Relaxed surfaces of CsLuCdTe3 (Cmcm)

Miller indices refer to the conventional cell with roughly a = 4.4 Å, b = 16.8 Å, c = 11.6 Å. A slab's termination, or an adsorbate's site, needn't be the most stable one. Unless it was free, the lattice is the bulk crystal's, which may come from another functional.

A (011) slab (6 Cd, 6 Cs, 6 Lu and 18 Te atoms), relaxed in r2SCAN+rVV10:
36
Lattice="4.438 0 0 0 20.4015 0 0 0 31.5413" pbc="T T F"
Cd 0 1.261 8.482
Te 2.219 2.755 9.017
Te 0 19.142 9.468
Te 2.219 8.536 10.2
Lu 2.219 0.218 10.992
Cs 0 5.276 10.957
Cs 0 15.411 11.095
Lu 0 10.442 11.227
Te 2.219 12.389 11.427
Te 0 1.638 12.586
Te 2.219 18.064 12.783
Cd 2.219 8.181 12.945
Cd 0 19.53 13.773
Te 0 9.619 14.073
Te 2.219 5.69 14.168
Te 0 15.309 15.001
Cs 2.219 12.224 15.664
Lu 0 7.067 15.771
Lu 2.219 17.268 15.771
Cs 2.219 1.911 15.877
Te 0 19.227 16.54
Te 2.219 8.445 17.373
Te 0 4.515 17.468
Cd 0 15.006 17.769
Cd 2.219 5.953 18.596
Te 2.219 16.471 18.758
Te 0 12.496 18.955
Te 2.219 1.745 20.114
Lu 0 3.692 20.314
Cs 0 19.124 20.446
Lu 2.219 13.917 20.549
Cs 0 8.858 20.584
Te 2.219 5.599 21.342
Te 0 15.393 22.074
Te 2.219 11.379 22.525
Cd 0 12.873 23.06

A (010) slab (8 Cd, 8 Cs, 8 Lu and 24 Te atoms), relaxed in r2SCAN+rVV10:
48
Lattice="8.876 0 0 0 11.6628 0 0 0 33.1432" pbc="T T F"
Cs 6.622 2.916 8.504
Cs 0.066 8.747 8.596
Te 0.008 0.475 10.327
Te 4.425 0.457 10.337
Te 0.008 5.356 10.327
Te 4.425 5.375 10.337
Te 6.593 8.747 11.336
Te 2.297 8.747 11.379
Cd 4.359 2.916 11.612
Cd 0.063 2.916 11.664
Lu 2.237 5.838 12.408
Lu 6.64 5.837 12.391
Lu 2.237 11.656 12.408
Lu 6.64 11.657 12.391
Cd 8.866 8.747 13.048
Cd 4.464 8.747 13.203
Te 6.65 2.916 13.374
Te 2.221 2.916 13.47
Te 8.87 6.327 14.433
Te 8.87 11.167 14.433
Te 4.444 6.297 14.486
Te 4.444 11.197 14.486
Cs 8.837 2.916 16.527
Cs 4.472 2.916 16.553
Cs 2.185 8.747 16.591
Cs 6.696 8.747 16.616
Te 2.213 0.466 18.657
Te 6.662 0.495 18.71
Te 6.662 5.336 18.71
Te 2.213 5.366 18.657
Te 4.436 8.747 19.673
Te 0.007 8.747 19.769
Cd 2.193 2.916 19.94
Cd 6.667 2.916 20.095
Lu 4.42 0.007 20.735
Lu 4.42 5.824 20.735
Lu 0.017 0.006 20.752
Lu 0.017 5.825 20.752
Cd 2.298 8.747 21.531
Cd 6.594 8.747 21.479
Te 0.064 2.916 21.808
Te 4.36 2.916 21.764
Te 2.232 6.288 22.806
Te 6.649 6.306 22.816
Te 2.232 11.206 22.806
Te 6.649 11.188 22.816
Cs 6.591 2.916 24.548
Cs 0.035 8.747 24.639

A (130) slab (6 Cd, 6 Cs, 6 Lu and 18 Te atoms), relaxed in r2SCAN+rVV10 with the first 12 atoms held:
36
Lattice="10.6942 0 0 0 11.6628 0 0 0 25.9205" pbc="T T F"
Cd 4.34 2.916 11.663
Cs 8.454 2.916 12.099
Te 1.575 2.916 12.299
Te 5.398 0.488 12.504
Te 5.398 5.343 12.504
Lu 2.406 0 12.96
Lu 2.406 5.831 12.96
Te 10.109 6.319 13.416
Te 10.109 11.175 13.416
Te 3.238 8.747 13.622
Cs 7.053 8.747 13.821
Cd 0.472 8.747 14.257
Cd 7.069 2.916 8.479
Cs 0.439 2.916 8.581
Te 7.996 0.424 8.831
Te 4.272 2.916 8.772
Te 7.996 5.407 8.831
Lu 5.184 5.838 9.667
Te 5.871 8.747 9.717
Lu 5.184 11.656 9.667
Te 2.179 6.29 9.952
Cs 9.777 8.747 9.983
Te 2.179 11.204 9.952
Cd 3.246 8.747 10.728
Cd 1.567 2.916 15.193
Cs 5.73 2.916 15.938
Te 2.633 0.459 15.969
Te 2.633 5.373 15.969
Te 9.636 2.916 16.204
Lu 10.323 0.007 16.254
Lu 10.323 5.825 16.254
Te 7.511 6.256 17.09
Te 0.541 8.747 17.148
Te 7.511 11.238 17.09
Cs 4.374 8.747 17.34
Cd 8.438 8.747 17.442

A (132) slab (8 Cd, 8 Cs, 8 Lu and 24 Te atoms), relaxed in r2SCAN+rVV10:
48
Lattice="10.6942 0 0 -5.169 13.5748 0 0 0 30.0171" pbc="T T F"
Te 5.03 2.885 8.271
Te -1.752 5.443 9.438
Cs 2.078 5.39 9.458
Cd 6.281 4.839 9.782
Te 0.242 8.81 10.329
Te 5.17 7.398 10.621
Lu 4.775 1.763 10.822
Lu -2.539 7.821 10.804
Cs 3.384 10.935 10.965
Cd -0.817 11.116 11.105
Te 1.944 1.692 11.301
Te -3.563 11.045 11.384
Cs -0.961 3.664 12.644
Te 5.944 3.672 12.626
Te 0.268 13.095 12.655
Cd 3.152 3.327 13.257
Lu 5.143 6.492 13.501
Lu -2.816 13.198 13.502
Te -2.513 7.058 13.633
Te 2.174 5.859 13.661
Cd -3.554 9.637 13.85
Te 4.909 13.427 14.175
Cs 0.58 9.393 14.306
Te 4.364 9.374 14.39
Te 3.211 1.779 15.628
Cs 6.996 1.76 15.711
Te -2.502 11.301 15.842
Cd 0.435 1.516 16.167
Te -0.606 4.095 16.384
Te 5.401 5.294 16.356
Lu 2.432 4.661 16.517
Lu 5.222 11.53 16.515
Cd 4.424 7.826 16.76
Cs -2.158 7.49 17.374
Te 1.631 7.481 17.391
Te 2.139 11.633 17.362
Te 0.445 0.108 18.633
Te 5.632 9.461 18.716
Cd 8.392 0.037 18.912
Cs 4.192 0.218 19.052
Lu -0.58 3.332 19.213
Lu 2.8 9.39 19.195
Te 2.406 3.756 19.396
Te 7.333 2.343 19.688
Cd 1.294 6.315 20.235
Te -1.366 5.71 20.579
Cs 5.497 5.763 20.559
Te 2.546 8.268 21.746

A (152) slab (10 Cd, 10 Cs, 10 Lu and 30 Te atoms), relaxed in r2SCAN+rVV10:
60
Lattice="13.8978 0 0 -6.8118 12.8294 0 0 0 31.1072" pbc="T T F"
Te 3.891 3.036 8.411
Cs 1.232 5.826 8.749
Cd 4.949 5.086 9.976
Te 7.669 5.392 10.101
Te 4.019 7.807 10.229
Te 0.03 2.63 10.691
Lu 2.88 2.302 10.923
Lu 6.922 7.996 11.036
Te -4.053 8.698 11.07
Te 6.092 11.336 11.058
Cs 11.061 5.086 11.37
Cd -5.099 11.122 11.422
Cs -0.927 10.714 12.362
Te 0.278 6.983 12.624
Cd 0.997 4.325 12.731
Te 3.875 4.304 12.735
Te 2.784 0.249 13.039
Lu -0.377 0.77 13.105
Te 10.586 1.423 13.068
Lu 3.287 7.315 13.108
Te 2.674 10.299 13.498
Cs 7.573 3.813 13.569
Cd 5.51 10.214 13.585
Te 6.27 7.534 13.862
Cs -4.501 9.59 14.971
Cd 11.371 3.138 15.108
Te 10.633 5.823 15.093
Te 0.319 3.095 15.159
Te 7.053 0.325 15.484
Lu -0.274 6.148 15.554
Te 6.297 11.971 15.623
Lu 3.269 12.563 15.554
Te -0.867 9.201 15.948
Te 2.717 6.473 16.014
Cd 1.979 9.158 15.999
Cs 3.953 2.706 16.136
Te 7.079 4.762 17.245
Cd 7.84 2.082 17.522
Cs 5.776 8.483 17.538
Te 10.675 1.997 17.609
Lu 10.062 4.981 17.999
Te 2.764 10.873 18.04
Lu -0.171 11.526 18.002
Te -3.332 12.047 18.068
Cd -1.545 7.971 18.376
Te 9.474 7.992 18.372
Te -0.826 5.313 18.483
Cs 0.379 1.582 18.745
Cd 4.551 1.174 19.685
Cs 2.289 7.21 19.737
Te 7.258 0.96 20.049
Te 3.505 3.598 20.037
Lu 6.428 4.3 20.071
Lu -3.428 9.994 20.184
Te -0.578 9.666 20.416
Te 9.331 4.489 20.878
Te 5.681 6.904 21.006
Cd 8.401 7.21 21.131
Cs -1.78 6.47 22.358
Te -4.439 9.26 22.697

A (110) slab (6 Cd, 6 Cs, 6 Lu and 18 Te atoms), relaxed in r2SCAN+rVV10:
36
Lattice="8.6587 0 0 0 11.6628 0 0 0 28.8873" pbc="T T F"
Cd 0.564 2.916 8.438
Te 1.326 0.351 8.515
Te 1.326 5.48 8.515
Cs 3.432 8.747 8.858
Te 6.676 2.916 9.837
Te 8.319 8.747 10.061
Lu 7.813 0.034 10.437
Lu 7.813 5.797 10.437
Cs 3.113 2.916 11.126
Te 5.069 6.299 11.708
Te 5.069 11.195 11.708
Cd 6.362 8.747 12.073
Cd 7.657 2.916 12.489
Te 0.399 0.548 13.039
Te 0.399 5.284 13.039
Cs 2.245 8.747 13.084
Te 5.366 2.916 14.17
Lu 6.384 0 14.444
Lu 6.384 5.831 14.444
Te 7.402 8.747 14.717
Cs 1.865 2.916 15.804
Te 3.711 6.379 15.849
Te 3.711 11.115 15.849
Cd 5.111 8.747 16.398
Cd 6.406 2.916 16.815
Te 7.699 0.467 17.179
Te 7.699 5.364 17.179
Cs 0.996 8.747 17.761
Lu 4.955 5.865 18.45
Lu 4.955 11.629 18.45
Te 4.449 2.916 18.827
Te 6.092 8.747 19.05
Cs 0.678 2.916 20.03
Te 2.783 6.182 20.372
Cd 3.546 8.747 20.449
Te 2.783 11.312 20.372

A (110) slab (10 Cd, 10 Cs, 10 Lu and 30 Te atoms), relaxed in r2SCAN+rVV10:
60
Lattice="8.6587 0 0 0 11.6628 0 0 0 37.4669" pbc="T T F"
Cd 0.552 2.916 8.409
Te 1.304 0.349 8.498
Te 1.304 5.482 8.498
Cs 3.416 8.747 8.86
Te 6.661 2.916 9.824
Te 8.315 8.747 10.068
Lu 7.789 0.034 10.422
Lu 7.789 5.797 10.422
Cs 3.103 2.916 11.108
Te 5.056 6.305 11.733
Te 5.056 11.189 11.733
Cd 6.367 8.747 12.079
Cd 7.669 2.916 12.468
Te 0.386 0.526 13.011
Te 0.386 5.305 13.011
Cs 2.288 8.747 13.163
Te 5.393 2.916 14.168
Lu 6.372 5.843 14.472
Lu 6.372 11.652 14.472
Te 7.43 8.747 14.718
Cs 1.84 2.916 15.597
Te 3.82 6.323 16.046
Te 3.82 11.172 16.046
Cd 5.125 8.747 16.375
Cd 6.511 2.916 16.771
Te 7.804 0.484 17.136
Te 7.804 5.348 17.136
Cs 1.195 8.747 17.646
Te 4.238 2.916 18.486
Lu 5.247 0 18.733
Lu 5.247 5.831 18.733
Te 6.255 8.747 18.981
Cs 0.64 2.916 19.821
Te 2.689 6.315 20.331
Te 2.689 11.179 20.331
Cd 3.982 8.747 20.696
Cd 5.368 2.916 21.092
Te 6.674 0.491 21.421
Te 6.674 5.34 21.421
Cs 8.654 8.747 21.869
Te 3.064 2.916 22.748
Lu 4.121 0.011 22.995
Lu 4.121 5.82 22.995
Te 5.1 8.747 23.299
Cs 8.205 2.916 24.304
Te 1.448 6.358 24.456
Te 1.448 11.136 24.456
Cd 2.824 8.747 24.999
Cd 4.126 2.916 25.388
Te 5.438 0.474 25.734
Te 5.438 5.357 25.734
Cs 7.39 8.747 26.359
Lu 2.705 5.865 27.045
Lu 2.705 11.629 27.045
Te 2.179 2.916 27.399
Te 3.832 8.747 27.643
Cs 7.078 2.916 28.607
Te 0.531 6.18 28.969
Te 0.531 11.314 28.969
Cd 1.283 8.747 29.058

A (133) slab (10 Cd, 10 Cs, 10 Lu and 30 Te atoms), relaxed in r2SCAN+rVV10 with the first 31 atoms held:
60
Lattice="10.6942 0 0 -2.4064 15.6395 0 0 0 31.4095" pbc="T T F"
Te 2.991 12.986 12.859
Cd -0.828 9.421 13.205
Te 6.001 1.454 13.37
Cs 9.816 1.321 13.519
Cs 3.285 9.131 13.53
Lu 0 13.046 13.524
Te 7.1 8.998 13.678
Cd 3.235 1.031 13.844
Te 7.703 13.106 14.19
Te 2.178 3.401 14.834
Lu 5.169 4.069 14.819
Te 8.16 4.737 14.804
Te 0.229 10.672 15.449
Cd 7.103 7.107 15.795
Te 0.832 14.779 15.96
Cs 0.522 6.817 16.12
Lu 7.932 10.732 16.114
Cs 4.647 14.647 16.109
Te 4.337 6.684 16.269
Cd -1.934 14.356 16.434
Te 4.94 10.792 16.78
Te 10.109 1.087 17.425
Lu 2.406 1.755 17.41
Te 5.398 2.423 17.395
Te 8.16 8.358 18.039
Cd 4.34 4.793 18.385
Te 8.763 12.465 18.551
Cs 8.454 4.503 18.71
Lu 5.169 8.418 18.705
Cs 1.884 12.332 18.699
Te 1.575 4.37 18.859
Te 0.971 6.388 7.884
Cs 4.769 6.185 8.321
Te 4.995 1.591 8.997
Cd 9.339 5.603 8.965
Te 3.053 9.439 9.495
Te 7.913 7.935 9.623
Lu 0.248 8.457 9.837
Cs 1.921 3.704 10.744
Te 8.802 3.674 10.803
Cs 6.182 11.332 10.826
Cd 1.974 11.477 10.815
Cd 6.042 3.2 10.986
Te -0.77 11.275 10.993
Lu 2.443 15.514 11.251
Te -0.388 15.406 11.631
Te 4.992 5.571 12.131
Lu 7.946 6.284 12.22
Te 0.292 6.982 12.357
Cd 6.011 12.334 18.812
Te 2.565 8.763 19.911
Lu 7.789 15.438 20.001
Te 2.493 0.288 20.054
Te 4.991 14.374 20.159
Te 5.653 6.049 20.525
Lu 2.783 6.049 20.974
Cd 1.355 2.641 21.386
Te 9.363 2.015 21.571
Cs 5.541 2.026 21.695
Te 2.628 4.297 23.184

A (133) slab (14 Cd, 14 Cs, 14 Lu and 42 Te atoms), relaxed in r2SCAN+rVV10 with the first 31 atoms held:
84
Lattice="10.6942 0 0 -2.4064 15.6395 0 0 0 36.5898" pbc="T T F"
Te 0.229 10.672 15.449
Cd 7.103 7.107 15.795
Te 0.832 14.779 15.96
Cs 0.522 6.817 16.12
Lu 7.932 10.732 16.114
Cs 4.647 14.647 16.109
Te 4.337 6.684 16.269
Cd -1.934 14.356 16.434
Te 4.94 10.792 16.78
Te 10.109 1.087 17.425
Lu 2.406 1.755 17.41
Te 5.398 2.423 17.395
Te 8.16 8.358 18.039
Cd 4.34 4.793 18.385
Te 8.763 12.465 18.551
Cs 8.454 4.503 18.71
Lu 5.169 8.418 18.705
Cs 1.884 12.332 18.699
Te 1.575 4.37 18.859
Cd 5.997 12.042 19.024
Te 2.178 8.478 19.37
Te 2.635 0.109 19.985
Te 4.94 14.412 20.015
Lu 7.932 15.08 20
Te 5.398 6.043 20.629
Cd 1.578 2.479 20.975
Te 6.001 10.151 21.141
Cs 5.691 2.189 21.3
Lu 2.406 6.103 21.295
Cs -0.878 10.018 21.289
Te 9.506 2.056 21.449
Te 0.964 6.35 7.885
Cs 4.772 6.096 8.321
Te 4.863 1.794 8.975
Cd 9.338 5.563 8.974
Te 3.084 9.348 9.543
Te 7.928 7.901 9.63
Lu 0.268 8.418 9.842
Cd 1.994 11.451 10.75
Te 8.787 3.636 10.816
Cs 1.892 3.743 10.796
Cs 6.19 11.327 10.776
Cd 6.014 3.258 11.023
Te -0.754 11.271 10.983
Lu 4.702 0.037 11.2
Te -0.512 15.445 11.709
Te 4.998 5.63 12.172
Lu 7.965 6.252 12.222
Te 0.321 6.963 12.375
Te 3.04 13.158 12.589
Cd -0.784 9.416 13.165
Te 5.912 1.498 13.378
Lu -0.039 13.011 13.547
Te 7.163 8.967 13.639
Cs 3.387 9.105 13.578
Cs 9.742 1.443 13.696
Cd 3.106 1.071 13.924
Te 7.706 13.101 14.156
Te 2.153 3.466 14.837
Te 8.147 4.718 14.84
Lu 5.144 4.125 14.858
Cd 3.242 9.699 21.673
Te -0.588 6.125 22.003
Te 2.195 12.204 22.366
Te 8.211 13.375 22.503
Lu 5.205 12.781 22.656
Te 2.653 3.754 23.206
Cd 9.666 0.085 23.535
Lu -0.344 3.649 23.76
Te 3.217 7.84 23.78
Cs 0.692 15.352 23.882
Cd 0.452 7.693 24.008
Te 4.463 15.431 24.006
Cs 6.993 7.707 24.294
Lu 2.226 10.9 24.998
Te 7.827 4.082 25.129
Te -0.549 9.831 25.233
Te 5.22 11.302 25.235
Te 0.264 1.349 25.656
Lu 8.097 1.383 26.159
Cd 4.123 13.699 26.546
Te 1.455 13.018 26.733
Cs 8.328 13.023 26.875
Te 5.445 15.28 28.371

A (112) slab (8 Cd, 8 Cs, 8 Lu and 24 Te atoms), relaxed in r2SCAN+rVV10:
48
Lattice="8.6587 0 0 2.2747 14.4786 0 0 0 30.6409" pbc="T T F"
Te 8.946 14.46 7.968
Te 6.23 3.975 8.195
Cs 5.224 13.738 8.893
Te 2.491 10.358 9.195
Cd 9.915 12.774 9.88
Cd 7.158 5.657 9.999
Lu 7.091 1.881 10.051
Cs 3.42 5.437 10.642
Lu 8.909 9.502 10.695
Te 6.364 8.053 11.051
Te 7.675 11.918 11.684
Te 0.209 0.109 11.813
Te 4.779 1.533 11.81
Te 8.609 4.31 12.011
Cs 4.072 11.143 12.698
Te 1.548 8.158 12.892
Cd 6.277 3.337 13.334
Lu 7.58 6.755 13.615
Lu 8.726 14.11 13.583
Cd 8.76 10.393 13.882
Cs 2.229 2.528 14.32
Te 4.969 5.512 14.494
Te 6.5 9.302 15.138
Te 6.1 13.472 15.136
Te 7.405 1.862 15.503
Te 10.08 12.17 15.505
Te 8.936 5.651 16.147
Cs 3.018 8.635 16.321
Cd 5.145 0.77 16.758
Lu 6.326 4.408 17.026
Lu 7.454 11.532 17.058
Cd 7.628 7.826 17.306
Te 3.699 3.006 17.749
Cs 1.175 0.021 17.943
Te 5.296 6.853 18.63
Te 9.127 9.63 18.831
Te 5.038 11.054 18.827
Te 8.506 13.724 18.957
Te 7.541 3.11 19.59
Lu 4.997 1.661 19.946
Cs 1.827 5.726 19.999
Cd 6.748 5.506 20.642
Lu 6.815 9.282 20.59
Cd 6.265 12.868 20.761
Te 2.756 0.805 21.446
Cs 2.297 11.903 21.748
Te 7.675 7.188 22.446
Te 7.234 11.181 22.673
